Relaxed structures: I41/amd Sn(100) on P21/c Pd7Se2(001)

5 cells of Sn(100) on 3 of Pd7Se2(001), with [010] along [100]; the film is strained by +1.0% and −4.6% in the plane and +2.0% along its normal. The learned potential PET-MAD placed the film on the substrate, for up to three pairs of terminations. DFT then relaxed up to 6 Å on each side of the interface, with the rest of the substrate held and the rest of the film rigid, and the same atoms of each slab alone.

The interface (Pd63Se18Sn40), relaxed in r2SCAN+rVV10:
121
Lattice="0 5.5676 0 -16.0924 0 0 0 0 38.4" pbc="T T F"
Se -11.75 0.734 7.017
Se -6.386 0.734 7.017
Se -1.021 0.734 7.017
Pd -16.052 2.848 7.734
Pd -10.688 2.848 7.734
Pd -5.324 2.848 7.734
Pd -13.367 2.048 8.213
Pd -8.003 2.048 8.213
Pd -2.639 2.048 8.213
Pd -15.267 0.006 8.394
Pd -9.903 0.006 8.394
Pd -4.539 0.006 8.394
Pd -12.539 4.781 8.879
Pd -7.175 4.781 8.879
Pd -1.811 4.781 8.879
Se -14.569 3.588 9.704
Se -9.205 3.588 9.704
Se -3.841 3.588 9.704
Pd -11.275 1.934 10.167
Pd -5.91 1.934 10.167
Pd -0.546 1.934 10.167
Pd -13.956 0.941 10.663
Pd -8.592 0.941 10.663
Pd -3.228 0.941 10.663
Pd -10.795 4.821 11.17
Pd -5.431 4.821 11.17
Pd -0.067 4.821 11.17
Pd -13.127 3.422 11.764
Pd -7.763 3.422 11.764
Pd -2.398 3.422 11.764
Se -12.187 0.992 12.354
Se -6.823 0.992 12.354
Se -1.459 0.992 12.354
Pd -15.561 2.441 12.613
Pd -10.197 2.441 12.613
Pd -4.833 2.441 12.613
Pd -14.253 5.489 13.165
Pd -8.889 5.489 13.165
Pd -3.524 5.489 13.165
Pd -11.57 4.734 13.966
Pd -6.206 4.734 13.966
Pd -0.842 4.734 13.966
Pd -12.879 2.215 14.518
Pd -7.515 2.215 14.518
Pd -2.151 2.215 14.518
Se -14.869 3.664 14.778
Se -9.505 3.664 14.778
Se -4.141 3.664 14.778
Pd -15.638 1.267 15.232
Pd -4.934 1.296 15.199
Pd -10.246 1.293 15.28
Pd -2.701 5.255 15.925
Pd -13.452 5.223 15.981
Pd -8.079 5.188 15.971
Pd -0.449 3.646 16.537
Pd -11.133 3.693 16.64
Pd -5.736 3.672 16.697
Se -11.947 1.217 17.03
Se -6.685 1.314 16.961
Se -1.077 1.065 17.09
Pd -3.044 2.625 17.145
Pd -13.975 2.603 17.285
Pd -8.526 2.826 17.516
Pd -4.544 0.322 17.821
Pd -9.825 0.395 18.088
Pd -15.254 5.477 18.194
Pd -1.932 4.856 18.699
Pd -7.254 5.108 18.743
Pd -12.506 5.039 18.79
Pd -0.396 2.451 19.059
Se -4.186 3.847 19.079
Se -10.156 3.746 19.179
Pd -6.032 2.292 19.281
Pd -12.118 2.211 19.531
Se -14.336 3.58 19.576
Pd -3.076 1.67 19.765
Pd -8.483 1.907 20.184
Pd -14.416 1.022 20.567
Pd -5.258 5.507 20.727
Pd -10.539 0.228 20.865
Pd -0.924 0.414 21.006
Sn -1.711 3.524 21.159
Sn -7.949 4.622 21.235
Sn -6.454 1.774 22.129
Sn -12.495 1.551 22.198
Sn -3.181 0.91 22.33
Sn -14.626 4.608 22.383
Sn -9.451 1.954 22.64
Sn -4.477 3.808 22.63
Sn -15.815 1.964 22.719
Sn -11.459 4.219 22.69
Sn -6.373 1.409 25.292
Sn -12.781 1.51 25.309
Sn -3.128 1.402 25.363
Sn -7.913 4.229 25.358
Sn -1.469 4.213 25.443
Sn -14.33 4.325 25.422
Sn -16.053 1.427 25.515
Sn -9.587 1.444 25.5
Sn -4.688 4.222 25.479
Sn -11.077 4.295 25.524
Sn -15.825 1.477 28.429
Sn -12.607 1.477 28.429
Sn -9.388 1.477 28.429
Sn -6.17 1.477 28.429
Sn -2.951 1.477 28.429
Sn -14.496 4.253 28.424
Sn -11.277 4.253 28.424
Sn -8.059 4.253 28.424
Sn -4.84 4.253 28.424
Sn -1.622 4.253 28.424
Sn -16.061 1.482 31.413
Sn -12.843 1.482 31.413
Sn -9.624 1.482 31.413
Sn -6.406 1.482 31.413
Sn -3.187 1.482 31.413
Sn -14.258 4.268 31.406
Sn -11.039 4.268 31.406
Sn -7.821 4.268 31.406
Sn -4.602 4.268 31.406
Sn -1.384 4.268 31.406

The strained slab of I41/amd Sn(100) alone (Sn40), relaxed in r2SCAN+rVV10:
40
Lattice="0 5.5676 0 -16.0924 0 0 0 0 22.4" pbc="T T F"
Sn -15.937 1.432 6.798
Sn -12.72 1.431 6.795
Sn -9.5 1.431 6.794
Sn -6.282 1.431 6.798
Sn -3.063 1.431 6.794
Sn -14.341 4.215 6.793
Sn -11.123 4.215 6.79
Sn -7.904 4.215 6.793
Sn -4.687 4.215 6.791
Sn -1.467 4.215 6.79
Sn -15.995 1.43 9.722
Sn -12.776 1.43 9.72
Sn -9.557 1.43 9.719
Sn -6.34 1.429 9.722
Sn -3.121 1.43 9.719
Sn -14.284 4.215 9.717
Sn -11.066 4.215 9.715
Sn -7.847 4.214 9.717
Sn -4.628 4.214 9.716
Sn -1.41 4.215 9.715
Sn -15.802 1.428 12.689
Sn -12.584 1.428 12.689
Sn -9.365 1.428 12.689
Sn -6.147 1.428 12.689
Sn -2.928 1.428 12.689
Sn -14.473 4.203 12.683
Sn -11.254 4.203 12.683
Sn -8.036 4.203 12.683
Sn -4.817 4.203 12.683
Sn -1.599 4.203 12.683
Sn -16.038 1.433 15.672
Sn -12.82 1.433 15.672
Sn -9.601 1.433 15.672
Sn -6.383 1.433 15.672
Sn -3.164 1.433 15.672
Sn -14.235 4.219 15.665
Sn -11.016 4.219 15.665
Sn -7.798 4.219 15.665
Sn -4.579 4.219 15.665
Sn -1.361 4.219 15.665

The interface (Pd63Se18Sn40), relaxed in r2SCAN+rVV10:
121
Lattice="0 5.5676 0 -16.0924 0 0 0 0 38.4" pbc="T T F"
Se -11.654 0.881 7.112
Se -6.29 0.881 7.112
Se -0.926 0.881 7.112
Pd -13.211 4.628 7.334
Pd -7.847 4.628 7.334
Pd -2.483 4.628 7.334
Pd -10.841 3.014 8.065
Pd -5.477 3.014 8.065
Pd -0.112 3.014 8.065
Pd -13.448 1.944 8.418
Pd -8.084 1.944 8.418
Pd -2.72 1.944 8.418
Pd -15.498 0.015 8.799
Pd -10.134 0.015 8.799
Pd -4.77 0.015 8.799
Pd -12.63 4.618 9.842
Pd -7.266 4.618 9.842
Pd -1.901 4.618 9.842
Se -14.699 3.397 10.051
Se -9.335 3.397 10.051
Se -3.971 3.397 10.051
Pd -11.39 1.877 10.507
Pd -6.026 1.877 10.507
Pd -0.662 1.877 10.507
Pd -14.049 1.083 11.034
Pd -8.685 1.083 11.034
Pd -3.321 1.083 11.034
Pd -16.027 4.825 11.628
Pd -10.663 4.825 11.628
Pd -5.299 4.825 11.628
Pd -12.977 3.37 12.315
Pd -7.613 3.37 12.315
Pd -2.249 3.37 12.315
Se -12.187 0.992 12.764
Se -6.823 0.992 12.764
Se -1.459 0.992 12.764
Pd -15.561 2.441 13.024
Pd -10.197 2.441 13.024
Pd -4.833 2.441 13.024
Pd -14.253 5.489 13.576
Pd -8.889 5.489 13.576
Pd -3.524 5.489 13.576
Pd -11.57 4.734 14.377
Pd -6.206 4.734 14.377
Pd -0.842 4.734 14.377
Pd -12.879 2.215 14.929
Pd -7.515 2.215 14.929
Pd -2.151 2.215 14.929
Se -9.535 3.647 15.137
Se -4.131 3.647 15.087
Se -14.836 3.653 15.087
Pd -10.27 1.271 15.647
Pd -4.881 1.29 15.636
Pd -15.771 1.337 15.712
Pd -8.001 5.15 16.282
Pd -13.533 5.23 16.454
Pd -2.792 5.157 16.451
Pd -11.222 3.647 16.979
Pd -0.296 3.829 17.013
Se -6.676 1.395 17.261
Pd -5.392 3.677 17.256
Se -11.909 1.157 17.464
Pd -13.961 2.508 17.521
Pd -2.695 2.368 17.63
Se -0.921 0.631 17.667
Pd -8.6 2.773 17.77
Pd -9.762 0.233 18.257
Pd -4.68 0.693 18.552
Pd -7.15 5.054 18.925
Pd -14.912 0.168 19.009
Se -3.497 4.128 19.073
Pd -12.227 4.929 19.306
Pd -0.399 2.48 19.421
Pd -10.994 2.417 19.488
Se -14.197 3.485 19.693
Se -9.224 4.083 19.831
Pd -5.585 3.064 20.173
Pd -1.302 5.076 20.337
Pd -8.234 1.694 20.49
Pd -2.951 1.878 20.489
Pd -13.159 1.448 20.913
Sn -5.793 0.362 21.015
Sn -15.381 0.311 21.9
Sn -0.998 2.997 22.036
Sn -10.816 2.366 22.149
Sn -11.921 5.127 22.235
Sn -2.907 0.075 22.42
Sn -7.254 3.152 22.428
Sn -8.863 0 22.458
Sn -4.256 3.073 22.504
Sn -14.126 3.159 22.706
Sn -15.475 0.08 25.172
Sn -0.937 2.891 25.192
Sn -2.572 0.099 25.322
Sn -10.511 2.728 25.263
Sn -7.312 2.714 25.339
Sn -12.253 5.524 25.255
Sn -5.798 5.557 25.291
Sn -4.116 2.795 25.405
Sn -9.046 5.527 25.378
Sn -13.663 2.714 25.467
Sn -15.33 0.035 28.318
Sn -12.112 0.035 28.318
Sn -8.893 0.035 28.318
Sn -5.675 0.035 28.318
Sn -2.457 0.035 28.318
Sn -14.001 2.811 28.312
Sn -10.782 2.811 28.312
Sn -7.564 2.811 28.312
Sn -4.345 2.811 28.312
Sn -1.127 2.811 28.312
Sn -15.566 0.04 31.301
Sn -12.348 0.04 31.301
Sn -9.129 0.04 31.301
Sn -5.911 0.04 31.301
Sn -2.692 0.04 31.301
Sn -13.763 2.826 31.295
Sn -10.545 2.826 31.295
Sn -7.326 2.826 31.295
Sn -4.107 2.826 31.295
Sn -0.889 2.826 31.295
